Crystal record: LiPbTiH6 (P4/nmm)

This crystal was derived from LiSrTiH6 (F-43m; itself a randomly generated crystal) by replacing Sr by Pb, then rearranging the Li and Ti atoms into a pattern of space group P4/nmm.

How was it computed?
We optimised the atoms and lattice with plane-wave PBE in our DFT code, keeping the symmetry. For comparison we relaxed it with the machine-learned potential PET-OMat-S.

Computing times, on virtual CPUs of a shared Intel Xeon (Granite Rapids) server
Method | k-points | One run
PBE (our DFT code) | 7×7×5 | 1.7 min on 1 CPU
rSCAN (VASP) | 7×7×5 | not given
PET-OMat-S | n/a | under 1 s on 1 CPU
One run is the wall time to compute the 18-atom cell from scratch, at fixed geometry with those k-points, plus any analysis of its bands, orbitals and charges, which differs between methods.

A machine-learned potential finds that this structure, once disturbed, distorts and gains at least 85 meV per atom. The density of states is a broadened average over interpolated bands, and can be 20% or more from the value at the Fermi level itself. Bulk LiPbTiH6 (P4/nmm order) was computed with parallel spins. At its relaxed geometry under PBE, one antiparallel start ends about 35 meV per magnetic atom higher, and no other order was tried.

Where are the atoms?
The crystal is tetragonal (P4/nmm). Its primitive cell in extended XYZ format, in Å:
18
Lattice="-3.7146 3.7146 0 3.7146 3.7146 0 0 0 -7.629" pbc="T T T"
H 0.033 5.572 -1.907
H 0.033 1.857 -5.722
H -1.824 1.857 -0.066
H -1.824 5.572 -3.749
H 1.891 3.715 -1.907
H -1.824 3.715 -5.722
H -1.824 3.715 -1.907
H 1.891 3.715 -5.722
H -1.824 1.857 -3.749
H -1.824 5.572 -0.066
H 0.033 1.857 -1.907
H 0.033 5.572 -5.722
Li -1.824 1.857 -5.722
Li -1.824 5.572 -5.722
Ti -1.824 5.572 -1.907
Ti -1.824 1.857 -1.907
Pb -3.681 3.715 -4.403
Pb 0.033 3.715 -7.041

What does the calculation predict?
Formation energy (eV/atom): PBE gives 0.146, PET-OMat-S gives 0.109
Spin moment per atom (μB): PBE gives 0.10
Volume per atom (Å³): PBE gives 11.70, PET-OMat-S gives 11.62
Density of states within 0.4 eV of E_F (states/eV per atom): PBE gives 0.32

It has no band gap in PBE, and the states at the Fermi level are mainly Ti d.

What is known of its stability?
At 0 K, PBE finds a vibration that is very soft or unstable. In PBE another ordering, of space group I-4m2, lies 24 meV/atom lower.